Relaxed surfaces of MgSiSb2 (I-42d)

Miller indices refer to the conventional cell with roughly a = 6.4 Å, c = 11.8 Å. A slab's termination, or an adsorbate's site, needn't be the most stable one. Unless it was free, the lattice is the bulk crystal's, which may come from another functional.

A (102) slab with O added as an adsorbate (8 Mg, 1 O, 16 Sb and 8 Si atoms), relaxed in r2SCAN with the first 16 atoms held:
33
Lattice="6.3934 0 0 0 17.4103 0 0 0 21.0929" pbc="T T F"
Sb 4.78 2.426 5.596
Sb 5.178 6.509 5.71
Sb 4.385 15.193 5.76
Sb 4.749 10.551 5.986
Mg 6.03 13.087 6.539
Mg 5.963 17.36 6.532
Si 6.044 4.266 6.602
Si 6.176 8.589 6.765
Mg 3.341 6.333 7.962
Mg 3.414 1.971 8.079
Si 3.324 10.79 8.14
Si 3.446 15.061 8.116
Sb 1.912 12.937 8.239
Sb 1.559 4.16 8.293
Sb 1.798 8.672 8.274
Sb 1.764 17.077 8.314
Sb 5.061 14.974 10.248
Sb 5.099 1.768 10.302
Sb 4.933 6.022 10.328
Sb 4.611 10.506 10.43
Si 0.115 3.932 10.469
Si 0.244 17.071 10.465
Mg 0.202 8.312 10.711
Mg 0.607 12.718 10.73
Si 2.298 9.92 11.561
Mg 2.747 15.082 11.841
Si 2.934 5.922 11.895
O 2.047 13.27 11.925
Mg 2.86 1.529 11.996
Sb 1.539 3.942 12.635
Sb 3.325 11.95 12.704
Sb 1.105 16.983 12.866
Sb 1.927 7.854 13.056

A (102) slab with O added as an adsorbate (8 Mg, 1 O, 16 Sb and 8 Si atoms), relaxed in r2SCAN with the first 16 atoms held:
33
Lattice="6.3934 0 0 0 17.4103 0 0 0 21.0929" pbc="T T F"
Sb 4.78 2.426 5.596
Sb 5.178 6.509 5.71
Sb 4.385 15.193 5.76
Sb 4.749 10.551 5.986
Mg 6.03 13.087 6.539
Mg 5.963 17.36 6.532
Si 6.044 4.266 6.602
Si 6.176 8.589 6.765
Mg 3.341 6.333 7.962
Mg 3.414 1.971 8.079
Si 3.324 10.79 8.14
Si 3.446 15.061 8.116
Sb 1.912 12.937 8.239
Sb 1.559 4.16 8.293
Sb 1.798 8.672 8.274
Sb 1.764 17.077 8.314
Sb 4.874 10.655 10.218
Sb 5.079 1.738 10.323
Sb 4.942 5.956 10.332
Sb 4.973 15.041 10.268
Si 0.102 3.87 10.434
Si 0.24 17.054 10.464
Mg 0.064 8.319 10.619
Mg 0.329 12.809 10.568
Si 2.926 5.874 11.846
Mg 2.836 1.534 12.044
Si 3.117 10.766 12.07
Mg 2.819 14.851 12.081
Sb 1.449 3.986 12.642
O 3.151 9.269 12.656
Sb 1.134 16.918 12.846
Sb 1.811 7.773 12.976
Sb 1.652 12.432 13.077

A (102) slab with O added as an adsorbate (8 Mg, 1 O, 16 Sb and 8 Si atoms, net moment 0.7 μB), relaxed in r2SCAN with the first 16 atoms held:
33
Lattice="6.3934 0 0 0 17.4103 0 0 0 21.0929" pbc="T T F"
Sb 4.78 2.426 5.596
Sb 5.178 6.509 5.71
Sb 4.385 15.193 5.76
Sb 4.749 10.551 5.986
Mg 6.03 13.087 6.539
Mg 5.963 17.36 6.532
Si 6.044 4.266 6.602
Si 6.176 8.589 6.765
Mg 3.341 6.333 7.962
Mg 3.414 1.971 8.079
Si 3.324 10.79 8.14
Si 3.446 15.061 8.116
Sb 1.912 12.937 8.239
Sb 1.559 4.16 8.293
Sb 1.798 8.672 8.274
Sb 1.764 17.077 8.314
Sb 4.785 10.25 10.243
Sb 5.004 14.991 10.231
Sb 5.115 1.748 10.327
Sb 4.902 5.894 10.335
O 1.765 6.604 10.448
Si 0.156 3.911 10.53
Mg 0.109 12.56 10.483
Si 0.266 17.042 10.457
Mg 0.43 7.971 10.746
Si 2.698 6.111 11.668
Si 2.886 10.142 11.964
Mg 2.882 1.593 12.081
Mg 2.916 14.941 12.078
Sb 1.537 4.014 12.694
Sb 1.865 12.303 12.691
Sb 1.154 16.907 12.839
Sb 2.129 8.183 13.285

A (102) slab with O added as an adsorbate (8 Mg, 1 O, 16 Sb and 8 Si atoms), relaxed in r2SCAN with the first 16 atoms held:
33
Lattice="6.3934 0 0 0 17.4103 0 0 0 21.0929" pbc="T T F"
Sb 4.78 2.426 5.596
Sb 5.178 6.509 5.71
Sb 4.385 15.193 5.76
Sb 4.749 10.551 5.986
Mg 6.03 13.087 6.539
Mg 5.963 17.36 6.532
Si 6.044 4.266 6.602
Si 6.176 8.589 6.765
Mg 3.341 6.333 7.962
Mg 3.414 1.971 8.079
Si 3.324 10.79 8.14
Si 3.446 15.061 8.116
Sb 1.912 12.937 8.239
Sb 1.559 4.16 8.293
Sb 1.798 8.672 8.274
Sb 1.764 17.077 8.314
Sb 5.181 14.884 10.119
Sb 5.139 1.761 10.339
Sb 5.077 6.19 10.352
Sb 4.509 10.426 10.386
Si 0.275 17.022 10.437
Si 0.124 3.975 10.46
Mg 0.502 12.169 10.638
Mg 0.374 8.677 10.833
O 1.169 10.471 11.392
Mg 2.978 14.827 11.797
Si 3.086 5.975 11.898
Mg 2.846 1.454 11.972
Si 2.589 10.125 12.149
Sb 1.635 3.978 12.568
Sb 3.961 12.185 12.646
Sb 1.233 16.72 12.782
Sb 1.977 7.806 13.162

A (102) slab (8 Mg, 16 Sb and 8 Si atoms), relaxed in r2SCAN with the first 16 atoms held:
32
Lattice="6.3934 0 0 0 17.4103 0 0 0 21.0929" pbc="T T F"
Sb 4.78 2.426 5.596
Sb 5.178 6.509 5.71
Sb 4.385 15.193 5.76
Sb 4.749 10.551 5.986
Mg 6.03 13.087 6.539
Mg 5.963 17.36 6.532
Si 6.044 4.266 6.602
Si 6.176 8.589 6.765
Mg 3.341 6.333 7.962
Mg 3.414 1.971 8.079
Si 3.324 10.79 8.14
Si 3.446 15.061 8.116
Sb 1.912 12.937 8.239
Sb 1.559 4.16 8.293
Sb 1.798 8.672 8.274
Sb 1.764 17.077 8.314
Sb 5.178 14.869 10.167
Sb 5.105 1.741 10.332
Sb 4.912 6.049 10.341
Si 0.26 17.026 10.445
Si 0.103 3.937 10.466
Sb 4.468 10.565 10.508
Mg 0.143 8.379 10.7
Mg 0.728 12.367 10.727
Si 2.17 10.014 11.622
Mg 2.907 14.95 11.742
Si 2.907 5.987 11.915
Mg 2.824 1.498 11.996
Sb 1.534 3.96 12.617
Sb 3.211 12.182 12.584
Sb 1.185 16.788 12.81
Sb 1.831 7.897 13.08

A (102) slab with S added as an adsorbate (8 Mg, 1 S, 16 Sb and 8 Si atoms), relaxed in r2SCAN with the first 16 atoms held:
33
Lattice="6.3934 0 0 0 17.4103 0 0 0 21.0929" pbc="T T F"
Sb 4.78 2.426 5.596
Sb 5.178 6.509 5.71
Sb 4.385 15.193 5.76
Sb 4.749 10.551 5.986
Mg 6.03 13.087 6.539
Mg 5.963 17.36 6.532
Si 6.044 4.266 6.602
Si 6.176 8.589 6.765
Mg 3.341 6.333 7.962
Mg 3.414 1.971 8.079
Si 3.324 10.79 8.14
Si 3.446 15.061 8.116
Sb 1.912 12.937 8.239
Sb 1.559 4.16 8.293
Sb 1.798 8.672 8.274
Sb 1.764 17.077 8.314
Sb 4.988 15.033 10.238
Sb 4.994 6.044 10.344
Sb 4.773 10.629 10.303
Sb 5.059 1.828 10.352
Si 0.176 17.116 10.404
Si 0.161 3.938 10.488
Mg 0.091 8.405 10.593
Mg 0.302 12.77 10.559
Si 2.916 6.182 11.774
Si 2.872 10.581 12.009
Mg 2.985 1.601 12.292
Mg 3.134 14.85 12.349
Sb 1.605 4.147 12.633
Sb 1.934 8.317 12.802
Sb 0.539 0.189 12.906
Sb 1.698 12.46 13.078
S 2.892 16.904 13.551

A (102) slab with S added as an adsorbate (8 Mg, 1 S, 16 Sb and 8 Si atoms), relaxed in r2SCAN with the first 16 atoms held:
33
Lattice="6.3934 0 0 0 17.4103 0 0 0 21.0929" pbc="T T F"
Sb 4.78 2.426 5.596
Sb 5.178 6.509 5.71
Sb 4.385 15.193 5.76
Sb 4.749 10.551 5.986
Mg 6.03 13.087 6.539
Mg 5.963 17.36 6.532
Si 6.044 4.266 6.602
Si 6.176 8.589 6.765
Mg 3.341 6.333 7.962
Mg 3.414 1.971 8.079
Si 3.324 10.79 8.14
Si 3.446 15.061 8.116
Sb 1.912 12.937 8.239
Sb 1.559 4.16 8.293
Sb 1.798 8.672 8.274
Sb 1.764 17.077 8.314
Sb 5.013 6.017 10.329
Sb 4.734 10.528 10.298
Mg 0.109 12.845 10.35
Sb 4.872 15.063 10.28
Sb 5.13 1.73 10.381
Si 0.14 3.895 10.462
Si 0.258 16.996 10.475
Mg 0.199 8.338 10.705
Si 3.053 6.07 11.923
Mg 2.83 1.486 12.065
Si 2.9 10.478 12.109
Mg 2.816 14.381 12.176
Sb 1.581 4.08 12.607
Sb 0.829 11.798 12.848
Sb 1.25 16.667 12.799
Sb 2.058 8.138 12.986
S 3.3 12.17 13.5

A (102) slab with S added as an adsorbate (8 Mg, 1 S, 16 Sb and 8 Si atoms), relaxed in r2SCAN with the first 16 atoms held:
33
Lattice="6.3934 0 0 0 17.4103 0 0 0 21.0929" pbc="T T F"
Sb 4.78 2.426 5.596
Sb 5.178 6.509 5.71
Sb 4.385 15.193 5.76
Sb 4.749 10.551 5.986
Mg 6.03 13.087 6.539
Mg 5.963 17.36 6.532
Si 6.044 4.266 6.602
Si 6.176 8.589 6.765
Mg 3.341 6.333 7.962
Mg 3.414 1.971 8.079
Si 3.324 10.79 8.14
Si 3.446 15.061 8.116
Sb 1.912 12.937 8.239
Sb 1.559 4.16 8.293
Sb 1.798 8.672 8.274
Sb 1.764 17.077 8.314
Sb 5.103 1.826 10.347
Sb 4.95 6.06 10.255
Sb 4.796 10.533 10.311
Sb 4.943 15.076 10.282
Si 0.13 3.977 10.468
Mg 0.186 12.775 10.47
Si 0.232 17.106 10.471
Mg 0.209 8.302 10.663
Si 2.909 10.541 12.021
Mg 2.705 14.818 12.007
Mg 2.856 1.653 12.066
Si 3.18 6.014 12.131
Sb 1.495 4.157 12.65
Sb 1.164 16.984 12.843
Sb 1.493 12.314 12.949
Sb 1.989 8.44 13.181
S 3.886 6.955 13.877

A (102) slab (8 Mg, 16 Sb and 8 Si atoms), relaxed in r2SCAN with the first 16 atoms held:
32
Lattice="6.3934 0 0 0 17.4103 0 0 0 21.0929" pbc="T T F"
Sb 4.78 2.426 5.596
Sb 5.178 6.509 5.71
Sb 4.385 15.193 5.76
Sb 4.749 10.551 5.986
Mg 6.03 13.087 6.539
Mg 5.963 17.36 6.532
Si 6.044 4.266 6.602
Si 6.176 8.589 6.765
Mg 3.341 6.333 7.962
Mg 3.414 1.971 8.079
Si 3.324 10.79 8.14
Si 3.446 15.061 8.116
Sb 1.912 12.937 8.239
Sb 1.559 4.16 8.293
Sb 1.798 8.672 8.274
Sb 1.764 17.077 8.314
Sb 4.994 6.045 10.319
Sb 4.757 10.549 10.298
Sb 4.959 15.048 10.278
Sb 5.109 1.778 10.353
Si 0.126 3.926 10.451
Mg 0.215 12.741 10.511
Si 0.25 17.064 10.477
Mg 0.152 8.379 10.636
Si 2.98 6.125 11.832
Si 2.851 10.445 11.989
Mg 2.835 1.63 12.055
Mg 2.764 14.763 12.061
Sb 1.549 4.164 12.605
Sb 1.191 16.933 12.834
Sb 1.987 8.204 12.891
Sb 1.581 12.283 12.992

A (102) slab (8 Mg, 16 Sb and 8 Si atoms), relaxed in HSE06+D4 with the first 16 atoms held:
32
Lattice="6.3934 0 0 0 17.4103 0 0 0 21.0929" pbc="T T F"
Sb 4.78 2.426 5.596
Sb 5.178 6.509 5.71
Sb 4.385 15.193 5.76
Sb 4.749 10.551 5.986
Mg 6.03 13.087 6.539
Mg 5.963 17.36 6.532
Si 6.044 4.266 6.602
Si 6.176 8.589 6.765
Mg 3.341 6.333 7.962
Mg 3.414 1.971 8.079
Si 3.324 10.79 8.14
Si 3.446 15.061 8.116
Sb 1.912 12.937 8.239
Sb 1.559 4.16 8.293
Sb 1.798 8.672 8.274
Sb 1.764 17.077 8.314
Sb 5.013 5.993 10.246
Sb 4.782 10.528 10.24
Sb 4.97 15.025 10.236
Sb 5.122 1.732 10.299
Si 0.114 3.879 10.404
Si 0.246 17.028 10.43
Mg 0.206 12.72 10.464
Mg 0.11 8.332 10.556
Si 2.96 6.072 11.678
Mg 2.811 1.56 11.918
Si 2.83 10.397 11.853
Mg 2.745 14.703 11.947
Sb 1.573 4.104 12.51
Sb 1.976 8.147 12.733
Sb 1.201 16.868 12.763
Sb 1.599 12.211 12.912

A (102) slab with S added as an adsorbate (8 Mg, 1 S, 16 Sb and 8 Si atoms), relaxed in HSE06+D4 with the first 16 atoms held:
33
Lattice="6.3934 0 0 0 17.4103 0 0 0 21.0929" pbc="T T F"
Sb 4.78 2.426 5.596
Sb 5.178 6.509 5.71
Sb 4.385 15.193 5.76
Sb 4.749 10.551 5.986
Mg 6.03 13.087 6.539
Mg 5.963 17.36 6.532
Si 6.044 4.266 6.602
Si 6.176 8.589 6.765
Mg 3.341 6.333 7.962
Mg 3.414 1.971 8.079
Si 3.324 10.79 8.14
Si 3.446 15.061 8.116
Sb 1.912 12.937 8.239
Sb 1.559 4.16 8.293
Sb 1.798 8.672 8.274
Sb 1.764 17.077 8.314
Sb 4.785 10.607 10.249
Sb 5.004 15.011 10.191
Sb 5.073 1.789 10.285
Sb 5.008 5.982 10.283
Si 0.154 3.891 10.441
Si 0.171 17.09 10.362
Mg 0.025 8.36 10.501
Mg 0.287 12.741 10.506
Si 2.897 6.123 11.626
Si 2.838 10.537 11.875
Mg 2.963 1.531 12.139
Mg 3.12 14.781 12.248
Sb 1.636 4.075 12.535
Sb 1.907 8.256 12.623
Sb 0.528 0.184 12.841
Sb 1.693 12.395 12.987
S 2.871 16.85 13.403
